Relaxed surfaces of Cu2SiHgTe4 (I-4)

Miller indices refer to the conventional cell with roughly a = 6.1 Å, c = 12.0 Å. A slab's termination, or an adsorbate's site, needn't be the most stable one. Unless it was free, the lattice is the bulk crystal's, which may come from another functional.

A (101) slab (6 Cu, 3 Hg, 3 Si and 12 Te atoms), relaxed in r2SCAN+rVV10 with the first 10 atoms held:
24
Lattice="6.0476 0 0 -3.0238 6.7572 0 0 0 29.8588" pbc="T T F"
Te -1.387 5.958 11.912
Cu 3.024 4.051 12.538
Te 4.437 2.044 13.364
Cu 0 6.753 13.89
Te 1.387 4.693 14.44
Si 0 2.698 15.242
Te 1.611 0.803 15.845
Hg 3.024 5.4 16.594
Te -1.387 3.252 17.321
Cu 3.024 1.345 17.947
Te -1.047 4.62 7.639
Cu 2.922 5.679 8.408
Cu 3.382 3.158 8.835
Te 4.294 0.691 8.95
Si -0.014 5.418 9.82
Te 1.595 3.528 10.491
Hg -0.062 1.297 11.169
Te 1.4 6.077 18.742
Cu -0.072 4.083 19.382
Te 1.338 1.984 19.775
Si 3.027 6.702 20.649
Te -1.392 4.921 21.378
Hg 3.429 2.442 21.508
Te 4.88 0.496 22.748

A (105) slab (10 Cu, 5 Hg, 5 Si and 20 Te atoms), relaxed in r2SCAN+rVV10 with the first 17 atoms held:
40
Lattice="6.0476 0 0 -3.0238 16.2818 0 0 0 26.7597" pbc="T T F"
Si 3.024 12.909 11.213
Te 1.413 8.052 11.619
Hg 3.024 3.364 11.774
Te -1.637 14.934 11.939
Cu 0 10.101 12.335
Te 4.634 5.477 12.648
Cu 0 0.556 12.896
Te 1.637 11.942 13.134
Si 3.024 7.293 13.457
Te 1.413 2.436 13.864
Hg 0 14.03 14.018
Te -1.637 9.318 14.183
Cu 0 4.486 14.58
Te 1.611 16.143 14.893
Cu 3.024 11.223 15.141
Te 1.637 6.327 15.379
Si 3.024 1.678 15.702
Te 4.662 2.838 7.133
Te 1.96 0.672 8.022
Te -1.255 6.9 8.351
Hg 3.102 15.124 8.388
Cu 3.614 4.706 8.471
Si 0.122 2.28 8.97
Te 1.295 13.434 9.387
Te 1.44 4.343 9.72
Hg 3.508 8.673 9.857
Cu 0.072 15.701 10.022
Te -1.379 11.191 10.368
Cu -0.081 6.242 10.493
Te 4.716 1.28 10.913
Cu 3.916 5.343 15.193
Hg 0.386 8.754 15.904
Te -1.618 13.168 16.15
Te 4.584 3.433 16.657
Cu 3.152 15.36 16.891
Te 1.726 10.613 17.361
Cu 0.775 16.074 17.429
Si 0.369 12.676 17.58
Te 1.627 0.993 17.702
Te 1.679 14.241 18.883

A (123) slab (10 Cu, 5 Hg, 5 Si and 20 Te atoms), relaxed in r2SCAN+rVV10 with the first 15 atoms held:
40
Lattice="7.4029 0 0 -2.4702 13.2952 0 0 0 25.0295" pbc="T T F"
Si 2.463 5.959 10.602
Te 4.872 1.434 10.862
Hg 6.164 3.896 11.163
Te -1.263 12.865 11.621
Cu 2.463 1.833 11.724
Te 2.38 10.917 11.931
Cu 3.694 13.065 12.286
Te -1.08 8.707 12.485
Si -0.008 11.002 12.847
Te 2.402 6.477 13.107
Hg 3.694 8.939 13.409
Te 6.14 4.612 13.866
Cu -0.008 6.876 13.97
Te 2.38 2.664 14.176
Cu 3.694 4.813 14.531
Te 3.877 2.245 6.794
Te 0.029 0.673 7.442
Te 1.596 11.701 7.983
Cu 1.724 2.365 8.121
Si 5.073 0.696 8.394
Te 4.876 9.546 8.533
Cu 3.576 3.975 8.555
Hg -1.104 11.861 8.845
Te 1.293 7.651 9.136
Cu 2.568 9.889 9.541
Te 4.823 5.876 9.661
Cu -1.07 8.103 9.993
Te 1.414 3.64 10.254
Te 6.35 0.408 14.746
Hg 3.663 0.54 15.229
Si -0.011 2.726 15.153
Te -0.015 11.385 15.417
Cu 4.933 11.651 15.705
Te 3.716 9.538 16.2
Cu 1.271 9.438 16.28
Te -0.211 7.5 16.474
Te 3.988 5.354 17.054
Hg 1.283 5.328 17.329
Te -0.023 2.911 17.594
Si 4.877 7.691 17.683

A (125) slab (12 Cu, 6 Hg, 6 Si and 24 Te atoms), relaxed in r2SCAN+rVV10 with the first 19 atoms held:
48
Lattice="11.3115 0 0 3.2283 10.841 0 0 0 24.6807" pbc="T T F"
Si 9.69 5.538 10.342
Te 3.158 9.985 10.735
Cu 12.112 9.031 10.792
Te 2.447 2.473 10.975
Cu 11.306 1.683 11.243
Te 4.999 6.217 11.428
Hg 2.417 5.176 11.693
Te 7.144 9.738 11.833
Si 4.84 8.669 12.144
Te 6.391 2.275 12.537
Cu 4.034 1.321 12.594
Te 8.909 5.604 12.778
Cu 6.457 4.814 13.045
Te 11.461 9.348 13.23
Hg 8.879 8.307 13.496
Te 10.377 2.028 13.636
Si 8.073 0.959 13.946
Te 12.852 5.406 14.339
Cu 10.496 4.452 14.397
Te 1.907 3.506 6.889
Te 4.159 6.966 7.132
Te 6.912 10.806 7.784
Cu 2.182 5.774 8.037
Te 5.636 3.484 8.331
Hg 4.645 9.309 8.384
Si 3.38 2.365 8.582
Cu 11.612 4.334 8.608
Te 8.159 6.77 8.759
Cu 5.681 6.001 8.94
Te 10.647 9.926 8.943
Cu 8.219 9.273 9.459
Te 9.748 3.079 9.688
Hg 6.968 1.573 9.832
Te 12.031 6.602 9.968
Te 4.004 8.697 14.615
Hg 1.045 0.577 14.864
Cu 12.833 7.915 14.901
Te 3.477 1.748 15.106
Te 5.413 5.11 15.385
Cu 5.952 7.5 15.619
Cu 5.29 0.281 16.051
Si 3.04 4.188 16.161
Te 8.012 8.654 16.327
Te 7.672 0.937 16.449
Hg 7.472 3.695 16.399
Si 10.027 7.261 16.899
Te 9.959 4.806 16.96
Te 12.134 8.25 17.382

A (213) slab (10 Cu, 5 Hg, 5 Si and 20 Te atoms), relaxed in r2SCAN+rVV10 with the first 15 atoms held:
40
Lattice="7.4029 0 0 2.4702 13.2952 0 0 0 25.2788" pbc="T T F"
Te 5.015 11.988 10.77
Cu 4.933 3.21 11.06
Te 6.005 0.879 11.412
Cu 1.231 5.273 11.621
Te 2.523 3.116 12.005
Si 4.933 7.336 12.182
Te 6.188 5.109 12.296
Hg 8.634 9.399 12.744
Te 2.545 6.945 13.016
Cu 4.933 11.462 13.305
Te 6.005 9.131 13.658
Cu 6.164 0.23 13.866
Te 2.523 11.369 14.251
Si 2.463 2.293 14.428
Te 3.717 0.066 14.541
Si 7.41 4.172 7.26
Te 7.392 12.878 7.456
Te 1.138 1.865 7.618
Cu 3.615 1.672 7.718
Te 5.14 3.513 8.498
Hg 3.652 5.722 8.753
Te 8.369 5.824 9.123
Cu 7.352 8.078 9.391
Te 4.883 8.059 9.707
Cu 3.645 10.189 9.848
Si 7.371 12.41 9.85
Te 8.604 10.142 9.993
Hg 1.234 1.198 10.311
Te 7.41 2.232 15.022
Hg 5.819 4.914 15.117
Cu 2.392 6.338 15.544
Cu 7.365 0.032 16.129
Te 3.388 3.971 16.071
Cu 6.088 8.321 16.109
Si 2.406 10.252 16.601
Te 7.52 6.3 16.689
Hg 5.779 12.039 16.943
Te 3.654 8.101 16.966
Te 7.455 9.953 17.564
Te 3.256 12.099 18.129

A (102) slab (10 Cu, 5 Hg, 5 Si and 20 Te atoms), relaxed in r2SCAN+rVV10 with the first 8 atoms held:
40
Lattice="6.0476 0 0 0 17.0985 0 0 0 23.0882" pbc="T T F"
Te 1.387 2.14 11.405
Cu 0 4.268 11.535
Cu 0 8.543 11.535
Te 1.637 10.55 11.544
Hg 0 12.817 11.535
Te 1.611 15.103 11.507
Si 0 17.092 11.535
Te 1.413 6.377 11.684
Te 1.331 6.359 6.939
Te 1.792 14.729 6.884
Te 1.722 2.345 7.206
Te 1.762 10.653 7.276
Si 0.359 4.265 7.835
Cu 0.515 8.548 7.8
Hg 0.487 16.876 7.752
Cu 0.522 12.812 7.875
Cu 2.796 14.895 9.219
Hg 2.917 6.596 9.311
Te 4.435 12.886 9.256
Te 4.673 8.723 9.402
Si 3.077 10.731 9.383
Cu 3.057 2.043 9.454
Te 4.549 4.186 9.458
Te 4.422 16.982 9.524
Te 4.372 8.586 13.512
Te 4.566 4.265 13.615
Si 3.117 6.335 13.629
Cu 3.065 15.077 13.642
Te 4.644 0.002 13.659
Cu 2.932 10.698 13.769
Te 4.405 12.834 13.835
Hg 2.581 2.086 13.996
Hg 0.459 8.461 15.219
Si 0.456 12.97 15.151
Cu 0.497 0.06 15.299
Cu 0.437 4.171 15.268
Te 1.889 6.2 15.833
Te 1.639 14.987 15.845
Te 1.59 10.925 15.977
Te 1.343 2.122 16.409

A (111) slab (12 Cu, 6 Hg, 6 Si and 24 Te atoms), relaxed in r2SCAN+rVV10 with the first 19 atoms held:
48
Lattice="8.5525 0 0 -4.2763 12.82 0 0 0 25.9709" pbc="T T F"
Te -2.119 6.988 10.778
Cu 2.138 2.135 11.161
Hg 6.414 2.135 11.161
Te 0.158 3.646 11.676
Te 4.118 3.634 11.711
Cu 0 11.394 12.169
Si 4.276 11.394 12.169
Te -2.157 12.79 12.495
Te 2.157 12.685 12.794
Cu -2.138 7.832 13.177
Hg 2.138 7.832 13.177
Te -0.158 9.33 13.727
Te 4.435 9.343 13.692
Cu 0 4.27 14.185
Si 4.276 4.27 14.185
Te 6.396 5.667 14.511
Te 2.157 5.561 14.81
Hg 2.138 0.709 15.193
Cu 6.414 0.709 15.193
Te 4.453 5.595 7.42
Te -0.162 5.186 7.722
Si -0.037 12.81 7.677
Hg 2.414 3.898 7.757
Cu 6.198 3.934 7.933
Te 6.317 1.489 8.38
Cu -0.076 0.28 8.725
Te 2.194 1.34 8.714
Hg -1.937 9.442 9.638
Te 0.235 11.018 9.617
Cu 2.069 9.365 9.7
Te 4.144 10.769 9.67
Cu 4.359 5.579 9.974
Si 0.019 5.704 10.15
Te 2.192 7.034 10.47
Te -0.158 2.235 15.706
Te 4.439 2.234 15.673
Si 0.019 10.067 16.186
Cu 4.201 10.06 16.205
Te 2.057 11.472 16.746
Te -2.12 11.277 16.902
Hg 6.171 6.82 17.114
Cu 2.137 6.549 17.174
Te 0.12 8.04 17.702
Si 0.014 3.538 17.838
Cu 4.321 3.648 17.763
Te 3.944 8.165 17.888
Te 2.115 4.448 18.766
Te 6.502 4.346 18.886

A (112) slab (6 Cu, 3 Hg, 3 Si and 12 Te atoms), relaxed in r2SCAN+rVV10 with the first 8 atoms held:
24
Lattice="7.4029 0 0 0 8.5525 0 0 0 22.1939" pbc="T T F"
Si 4.933 0 10.621
Hg 1.231 2.138 10.621
Cu 4.933 4.276 10.621
Cu 1.231 6.414 10.621
Te 6.188 6.433 11.315
Te 2.545 8.394 11.527
Te 6.005 2.119 11.573
Te 2.523 4.435 11.558
Si 0.014 4.336 6.635
Cu 0.017 0.078 7.71
Cu 3.668 2.238 7.66
Te 1.225 2.253 7.736
Hg 3.669 6.258 7.667
Te 4.949 0.149 8.042
Te 1.004 6.367 8.044
Te 5.227 4.094 8.059
Cu 2.471 0.026 14.132
Cu 6.136 2.12 14.145
Si 2.471 4.234 14.116
Hg 6.139 6.581 14.243
Te 3.689 2.179 15.006
Te 0.083 4.128 14.999
Te 0.135 0.236 15.1
Te 3.449 6.362 15.142

A (305) slab (14 Cu, 7 Hg, 7 Si and 28 Te atoms), relaxed in r2SCAN+rVV10 with the first 22 atoms held:
56
Lattice="6.0476 0 0 -3.0238 23.6058 0 0 0 24.9245" pbc="T T F"
Cu 0 8.898 10.613
Te 1.413 11.012 10.571
Te 1.387 6.767 10.676
Si 0 4.641 11
Te 1.611 2.658 11.152
Hg 0 0.384 11.387
Te -1.387 21.732 11.602
Cu 3.024 19.732 11.774
Te -1.611 17.589 12.119
Te -1.637 13.344 12.224
Cu 3.024 15.475 12.161
Si 3.024 11.218 12.548
Te 4.634 9.235 12.701
Hg 3.024 6.961 12.935
Te 4.661 4.704 13.15
Cu 3.024 2.704 13.323
Te 4.437 0.561 13.667
Cu 0 22.053 13.71
Te 1.387 19.922 13.773
Si 0 17.796 14.097
Te 1.611 15.813 14.249
Hg 0 13.539 14.484
Te -1.198 21.343 7.27
Te -1.77 17.124 7.392
Te -1.285 13.242 7.997
Si 2.979 15 7.969
Cu 3.427 19.37 8.054
Te 4.837 8.476 8.349
Cu 2.623 21.673 8.411
Te 4.816 4.463 8.836
Hg 3.605 10.808 8.793
Te 4.381 0.184 9.06
Cu 3.511 6.602 9.331
Si 0.003 21.662 9.441
Cu 3.458 2.517 9.521
Hg -0.187 17.27 9.662
Te 1.542 19.608 9.709
Te 1.591 15.138 10.107
Cu -0.013 13.145 10.257
Te 1.678 11.291 14.7
Cu -0.02 9.365 14.859
Te 1.376 7.167 15.224
Te 1.336 2.919 15.252
Cu -0.084 5.04 15.354
Si 0.036 0.713 15.639
Hg 3.447 20.065 15.579
Cu 3.555 15.751 15.868
Te -1.301 22.463 15.907
Cu 3.652 11.521 16.227
Te -1.148 17.845 16.338
Si 3.469 7.357 16.547
Te -1.463 13.716 16.862
Hg 3.4 2.806 17.019
Te 4.673 9.415 17.097
Te 4.571 5.373 17.508
Te 4.993 0.783 17.861

A (305) slab (14 Cu, 7 Hg, 7 Si and 28 Te atoms), relaxed in r2SCAN+rVV10 with the first 22 atoms held:
56
Lattice="6.0476 0 0 -3.0238 23.6058 0 0 0 24.9245" pbc="T T F"
Cu 0 8.898 10.613
Te 1.413 11.012 10.571
Te 1.387 6.767 10.676
Si 0 4.641 11
Te 1.611 2.658 11.152
Hg 0 0.384 11.387
Te -1.387 21.732 11.602
Cu 3.024 19.732 11.774
Te -1.611 17.589 12.119
Te -1.637 13.344 12.224
Cu 3.024 15.475 12.161
Si 3.024 11.218 12.548
Te 4.634 9.235 12.701
Hg 3.024 6.961 12.935
Te 4.661 4.704 13.15
Cu 3.024 2.704 13.323
Te 4.437 0.561 13.667
Cu 0 22.053 13.71
Te 1.387 19.922 13.773
Si 0 17.796 14.097
Te 1.611 15.813 14.249
Hg 0 13.539 14.484
Te -1.107 21.365 7.195
Te -1.738 17.208 7.415
Te -1.321 13.215 7.951
Cu 3.453 19.479 8.013
Te 4.89 8.481 8.305
Cu 2.746 21.852 8.271
Si 3.336 15.157 8.425
Te 4.816 4.476 8.836
Hg 3.544 10.7 8.83
Te 4.381 0.201 9.051
Cu 3.533 6.637 9.322
Si -0.018 21.714 9.437
Cu 3.455 2.535 9.515
Hg -0.105 17.504 9.74
Te 1.607 19.732 9.671
Te 1.532 15.179 10.112
Cu -0.049 13.093 10.236
Te 1.684 11.295 14.69
Cu -0.022 9.368 14.864
Te 1.386 7.172 15.229
Te 1.339 2.923 15.251
Cu -0.08 5.046 15.355
Si 0.038 0.72 15.637
Hg 3.463 20.064 15.574
Cu 3.56 15.703 15.861
Te -1.301 22.464 15.902
Cu 3.658 11.54 16.217
Te -1.163 17.823 16.32
Si 3.483 7.372 16.546
Te -1.411 13.711 16.887
Hg 3.413 2.836 17.013
Te 4.674 9.435 17.099
Te 4.584 5.385 17.512
Te 4.984 0.788 17.853

A (110) slab (6 Cu, 3 Hg, 3 Si and 12 Te atoms), relaxed in r2SCAN+rVV10 with the first 8 atoms held:
24
Lattice="7.4029 0 0 -2.4626 6.9813 0 0 0 25.1276" pbc="T T F"
Cu 3.701 0 11.425
Te 6.148 0.694 11.406
Hg -1.231 3.491 11.425
Te 1.398 4.443 11.444
Te 2.409 0.937 13.405
Cu 0 0 13.563
Si 2.47 3.491 13.563
Te 4.858 4.397 13.721
Te 1.438 3.987 6.795
Te 6.385 0.945 7.244
Hg 1.49 6.492 7.685
Cu -0.702 3.387 7.85
Cu 2.33 3.557 9.146
Te 4.84 4.421 9.129
Si -2.429 6.98 9.295
Te 2.401 0.959 9.461
Hg 3.69 0.068 15.732
Te 6.355 0.985 15.697
Te 1.199 4.218 15.657
Cu 6.109 3.546 15.785
Cu 2.86 3.185 17.252
Si -2.177 6.75 17.403
Te 5.007 4.348 17.983
Te 2.397 0.841 18.175

A (231) slab (14 Cu, 7 Hg, 7 Si and 28 Te atoms), relaxed in r2SCAN+rVV10 with the first 21 atoms held:
56
Lattice="7.4029 0 0 -2.455 17.9696 0 0 0 25.6828" pbc="T T F"
Te 0.061 3.535 10.829
Cu 3.709 11.698 10.868
Te 1.263 11.028 11.051
Te 5.015 0.099 11.345
Si 0 1.018 11.283
Hg 1.239 8.307 11.699
Te 6.012 7.378 11.907
Cu 2.478 15.597 12.114
Cu 6.172 4.917 12.529
Te 0.068 14.724 12.491
Te 3.725 4.247 12.713
Si 0.008 12.206 12.945
Te 5.023 11.288 13.007
Hg 3.701 1.526 13.36
Te 1.072 0.597 13.569
Cu 4.94 8.816 13.775
Te 2.531 7.943 14.152
Cu -1.224 16.106 14.191
Te 3.733 15.436 14.374
Si 2.47 5.426 14.606
Te 0.082 4.507 14.668
Te 2.175 16.935 7.231
Te 6.009 6.782 7.65
Te -0.064 13.564 7.87
Te 3.331 2.996 8.208
Cu 0.848 7.211 8.403
Si 2.03 14.788 8.355
Hg 5.673 4.146 8.795
Te 4.736 10.382 8.905
Cu 3.751 17.924 8.899
Cu 3.851 0.736 9.142
Cu -0.469 11.524 9.297
Te -1.178 17.879 9.383
Si 4.972 7.983 9.63
Te 2.712 6.77 9.843
Hg -1.217 15.119 10.017
Te 3.509 14.168 10.26
Cu 2.582 4.152 10.369
Hg 3.873 12.782 15.099
Te 1.157 11.832 15.188
Cu 0.159 2.028 15.574
Te 5.059 1.094 15.802
Cu 1.437 9.395 15.942
Te -1.078 8.762 15.998
Hg 5.747 6.076 16.16
Si 2.356 16.525 16.259
Cu -0.382 13.343 16.493
Te -0.075 15.847 16.47
Cu 3.208 2.395 16.794
Te 3.385 4.936 16.898
Si 4.621 10.029 17.344
Te 4.996 12.457 17.696
Te 1.061 2.204 17.972
Hg -2.1 17.638 18.078
Te 2.624 9.058 18.194
Te 3.364 15.806 18.416

A (321) slab (14 Cu, 7 Hg, 7 Si and 28 Te atoms), relaxed in r2SCAN+rVV10 with the first 19 atoms held:
56
Lattice="7.4029 0 0 2.455 17.9696 0 0 0 25.6213" pbc="T T F"
Si 7.395 10.171 11.015
Te 3.861 1.961 11.186
Hg 1.231 2.882 11.43
Te 7.335 12.614 11.776
Cu 4.925 13.562 11.846
Te 1.208 5.593 12.114
Cu 6.164 6.272 12.261
Te 4.843 16.109 12.307
Si 2.455 16.952 12.676
Te 6.323 8.742 12.847
Hg 3.694 9.662 13.092
Te 7.342 1.425 13.438
Cu 4.933 2.373 13.507
Te 3.67 12.374 13.775
Cu 8.627 13.053 13.923
Te 4.85 4.92 13.968
Si 2.463 5.763 14.338
Te 8.786 15.522 14.508
Hg 6.156 16.443 14.753
Te 7.171 14.042 7.215
Te 3.649 2.862 7.285
Te 1.689 6.689 7.517
Cu 1.721 4.281 8.037
Te 4.972 17.421 8.145
Si 5.261 14.971 8.371
Hg 6.713 7.005 8.622
Te 6.297 9.954 8.808
Te 7.354 2.672 8.902
Cu 0.38 0.196 9.201
Si 4.908 3.36 9.308
Cu 4.084 10.761 9.591
Te 3.803 13.256 9.557
Hg 8.512 14.052 9.649
Cu 2.333 6.667 9.989
Te 4.796 5.813 10.143
Te 8.573 16.792 10.5
Cu 6.049 17.477 10.479
Te 2.38 9.284 10.645
Te 2.405 8.21 15.168
Cu 7.238 8.998 15.258
Te 3.687 1.214 15.44
Te 7.172 11.639 15.468
Cu 1.163 1.95 15.659
Si 4.88 12.671 15.992
Te 1.175 4.491 16.108
Cu 2.944 16.244 16.323
Hg 5.539 5.814 16.491
Cu 4.286 8.897 16.671
Te 5.027 14.995 16.957
Si 5.47 1.575 17.152
Cu 3.315 4.222 17.268
Hg 9.019 11.932 17.36
Te 6.473 8.092 17.529
Te 0.201 0.437 17.554
Te 4.109 11.143 17.902
Te 5.223 3.515 18.607

A (323) slab (14 Cu, 7 Hg, 7 Si and 28 Te atoms), relaxed in r2SCAN+rVV10 with the first 20 atoms held:
56
Lattice="11.3115 0 0 -4.84 12.618 0 0 0 24.8928" pbc="T T F"
Cu 0.811 7.553 10.614
Te 0.159 5.109 10.886
Cu -3.228 8.897 11.001
Te 7.154 6.498 11.302
Hg 4.044 10.242 11.388
Te 3.168 7.593 11.569
Te -0.776 9.15 11.796
Si 0.005 11.587 11.775
Cu 0.806 0.314 12.162
Te 6.626 10.488 12.434
Cu 8.078 1.658 12.55
Hg 4.039 3.003 12.937
Te 2.309 11.877 12.85
Te 3.163 0.353 13.117
Te 10.53 1.911 13.345
Si 0 4.348 13.324
Cu 7.272 5.692 13.711
Te 6.621 3.249 13.983
Cu 3.233 7.037 14.098
Te 2.304 4.638 14.399
Te -1.942 5.592 7.065
Te 4.734 6.76 7.743
Si -1.232 7.721 7.922
Te 1.187 8.105 8.06
Si 9.761 0.973 8.232
Cu 5.612 9.018 8.158
Te -3.191 9.268 8.41
Cu 1.796 10.446 8.638
Te 4.249 11.043 8.655
Hg -2.423 11.838 8.892
Te 0.27 12.317 9.325
Cu 5.833 2.066 9.648
Te 0.674 1.118 9.709
Hg 8.792 4.872 9.723
Te 8.254 2.163 10.033
Cu 1.689 3.369 10.01
Si 4.84 6.261 10.136
Te 4.137 3.767 10.196
Te -1.511 6.028 14.45
Hg -0.47 8.938 14.623
Te 5.69 7.423 14.794
Si 6.515 9.893 14.914
Cu 2.439 10.936 15.235
Cu 8.325 4.498 15.727
Te 1.95 8.501 15.743
Cu -1.631 12.352 15.667
Hg 10.646 1.268 16.128
Te -2.6 9.967 16.124
Te 4.796 11.148 16.229
Si 6.376 2.123 16.347
Cu 2.718 3.105 16.308
Te 0.791 12.379 16.605
Hg 5.948 5.683 16.853
Te 1.792 1.071 17.319
Te 8.553 2.735 17.473
Te 4.727 3.455 17.786

A (113) slab (16 Cu, 8 Hg, 8 Si and 32 Te atoms), relaxed in r2SCAN+rVV10 with the first 24 atoms held:
64
Lattice="8.5525 0 0 4.2763 17.6251 0 0 0 25.669" pbc="T T F"
Hg 2.138 4.659 10.795
Cu 6.414 4.659 10.795
Te 6.396 2.124 10.991
Te 2.157 1.893 11.208
Si 4.276 8.287 11.528
Cu 8.553 8.287 11.528
Te 4.435 5.767 11.944
Te 8.394 5.74 11.97
Cu 6.414 11.916 12.262
Hg 10.691 11.916 12.262
Te 6.396 9.38 12.457
Te 10.709 9.15 12.674
Si 4.276 15.544 12.995
Cu 8.553 15.544 12.995
Te 4.435 13.024 13.41
Te 8.394 12.996 13.436
Cu 2.138 1.547 13.728
Hg 6.414 1.547 13.728
Te 6.396 16.636 13.924
Te 10.709 16.406 14.141
Cu 4.276 5.175 14.461
Si 8.553 5.175 14.461
Te 4.118 2.628 14.902
Te 8.711 2.655 14.877
Te 8.55 1.117 7.189
Te 4.17 1.089 7.56
Cu 4.142 3.532 7.923
Te 2.046 4.893 7.868
Te 6.398 4.678 8.126
Si 8.55 11.44 8.101
Si 8.58 3.252 8.276
Hg 6.637 7.359 8.605
Cu 2.021 7.245 8.656
Te 4.131 8.599 8.986
Te 8.779 8.928 9.053
Cu 4.252 11.122 9.16
Te 10.665 12.406 9.428
Te 6.49 12.147 9.67
Cu 8.576 1.329 9.777
Hg 6.38 14.866 9.782
Cu 10.756 14.855 9.803
Si 4.277 0.976 9.987
Te 8.726 16.097 10.521
Te 4.13 16.289 10.455
Cu 10.744 9.07 15.212
Te 2.14 6.436 15.336
Hg 6.19 9.362 15.288
Te 6.51 6.128 15.597
Si 8.583 12.499 15.949
Cu 4.219 12.414 15.976
Te 8.688 10.003 16.371
Cu 7.352 4.026 16.714
Te 3.987 9.97 16.7
Hg 6.145 15.964 16.71
Cu 10.774 15.965 16.657
Te 6.444 13.186 17.14
Te 10.65 13.441 17.082
Si 4.328 1.803 17.353
Cu 8.422 1.892 17.446
Hg 2.064 4.748 17.413
Te 8.673 16.954 17.709
Te 12.578 17.052 18.034
Te 6.259 2.84 18.623
Te 2.203 2.447 18.711

A (215) slab (12 Cu, 6 Hg, 6 Si and 24 Te atoms), relaxed in r2SCAN+rVV10 with the first 18 atoms held:
48
Lattice="11.3115 0 0 -3.2283 10.841 0 0 0 24.8807" pbc="T T F"
Te 7.905 6.673 10.542
Si 1.612 2.172 10.735
Te -0.812 2.956 10.978
Cu 0.806 9.52 11.185
Te -1.537 10.508 11.251
Cu 3.228 6.027 11.636
Te 0.896 7.102 11.97
Hg 5.651 2.534 12.086
Te 3.055 3.542 12.344
Si 4.845 9.882 12.537
Te 2.421 10.666 12.781
Cu 7.267 6.389 12.987
Te 4.925 7.377 13.053
Cu 9.69 2.896 13.438
Te 7.357 3.971 13.772
Hg -2.427 10.244 13.888
Te 9.516 0.411 14.146
Si -0.005 6.751 14.339
Te -2.517 9.328 7.286
Te -0.011 6.001 7.488
Si -0.38 8.423 7.793
Te 2.052 2.379 8.273
Cu 2.067 4.892 8.253
Si 6.653 5.425 8.563
Cu 4.407 1.664 8.683
Te 1.434 9.942 8.655
Hg 3.778 8.55 9.088
Te 4.121 5.892 9.22
Te 6.496 2.867 9.366
Cu 8.158 9.124 9.787
Cu 8.638 1.758 9.866
Te 5.79 10.167 10.135
Hg -0.83 5.667 10.252
Te 8.867 7.505 14.615
Cu 2.569 2.954 14.771
Te 0.226 4.153 14.772
Cu 1.501 10.525 15.231
Te 2.426 0.659 15.739
Hg 4.092 7.238 15.84
Te 1.33 8.038 16.026
Si 6.254 3.434 16.058
Cu 5.024 10.576 16.204
Te 3.957 4.387 16.328
Hg 9.751 4.352 16.725
Cu 7.497 6.972 16.673
Te 6.219 1.033 16.858
Te 5.795 8.609 17.504
Te 7.441 4.757 17.938

A (001) slab (6 Cu, 3 Hg, 3 Si and 12 Te atoms), relaxed in r2SCAN+rVV10 with the first 14 atoms held:
24
Lattice="6.0476 0 0 0 6.0476 0 0 0 32.3887" pbc="T T F"
Te 4.634 1.637 11.577
Te 1.413 4.411 11.577
Hg 3.024 0 13.173
Cu 0 3.024 13.173
Te 1.387 1.611 14.769
Te 4.661 4.437 14.769
Si 0 0 16.194
Cu 3.024 3.024 16.194
Te 4.437 1.387 17.62
Te 1.611 4.661 17.62
Cu 3.024 0 19.216
Hg 0 3.024 19.216
Te 1.637 1.413 20.812
Te 4.411 4.634 20.812
Hg 0 3.024 8.277
Te 1.922 1.204 8.667
Te 4.126 4.844 8.667
Cu 0 0 10.09
Si 3.024 3.024 10.173
Cu 0 0 22.336
Si 3.024 3.024 22.339
Cu 0 3.024 22.711
Te 4.402 1.484 23.784
Te 1.646 4.563 23.784

A (111) slab (12 Cu, 6 Hg, 6 Si and 24 Te atoms), relaxed in r2SCAN+rVV10 with the first 20 atoms held:
48
Lattice="8.5525 0 0 -4.2763 12.82 0 0 0 25.8963" pbc="T T F"
Te 0.158 3.646 10.668
Te 4.118 3.634 10.704
Cu 0 11.394 11.161
Si 4.276 11.394 11.161
Te -2.157 12.79 11.488
Te 2.157 12.685 11.786
Cu -2.138 7.832 12.169
Hg 2.138 7.832 12.169
Te -0.158 9.33 12.719
Te 4.435 9.343 12.684
Cu 0 4.27 13.177
Si 4.276 4.27 13.177
Te 6.396 5.667 13.503
Te 2.157 5.561 13.802
Hg 2.138 0.709 14.185
Cu 6.414 0.709 14.185
Te -0.158 2.207 14.735
Te 4.435 2.22 14.7
Si 0 9.967 15.193
Cu 4.276 9.967 15.193
Te 1.403 1.712 7.364
Te 5.672 1.732 7.378
Cu 7.819 0.445 8.019
Si 3.5 0.807 8.342
Te -0.164 11.124 8.453
Si -0.127 5.492 8.749
Hg -2.275 9.425 8.822
Te 3.764 10.805 8.766
Te 1.819 7.223 9.328
Cu 3.954 5.993 9.816
Te -2.233 6.888 9.765
Cu 1.58 9.753 9.789
Cu 2.153 2.084 9.86
Hg 6.534 2.103 10.056
Te 2.123 11.371 15.551
Te -2.14 11.243 15.844
Cu 2.199 6.512 16.182
Hg 6.189 6.527 16.28
Te 0.132 7.954 16.683
Te 4.041 8.084 16.877
Si 0.033 3.036 17.162
Cu 4.223 3.013 17.194
Cu 2.298 0.088 17.68
Te 2.082 4.433 17.693
Hg 6.165 0.103 17.865
Te 6.457 4.221 17.884
Te 0.169 1.008 18.669
Te 4.023 1.233 19.016

A (103) slab (8 Cu, 4 Hg, 4 Si and 16 Te atoms), relaxed in r2SCAN+rVV10 with the first 12 atoms held:
32
Lattice="6.0476 0 0 -3.0238 10.8998 0 0 0 27.2504" pbc="T T F"
Te 1.387 5.481 11.194
Cu 0 7.542 11.738
Te 1.413 9.581 12.298
Cu 3.024 0.834 12.577
Te 4.661 2.8 12.979
Hg 3.024 5.025 13.415
Te -1.413 7.273 13.836
Si 3.024 9.217 14.253
Te 1.387 0.448 14.546
Cu 0 2.509 15.091
Te 1.413 4.548 15.651
Cu 0 6.7 15.929
Te 1.646 6.405 7.184
Te 1.265 10.506 7.682
Si 0.438 8.203 8.15
Te 4.702 3.729 8.734
Cu 3.433 1.578 8.94
Cu 3.086 5.664 9.251
Te -1.5 7.827 9.679
Hg 2.948 10.169 9.94
Te 1.561 1.424 10.56
Si -0.054 3.397 10.85
Te 1.526 8.787 16.285
Hg -0.559 10.839 17.062
Te 4.599 2.108 17.159
Si 3.154 4.172 17.487
Te -1.781 6.525 17.859
Cu 3.265 8.959 18.034
Cu 0.488 1.774 18.774
Hg 0.15 5.272 19.173
Te -1.595 10.453 19.562
Te 2.088 3.565 19.744
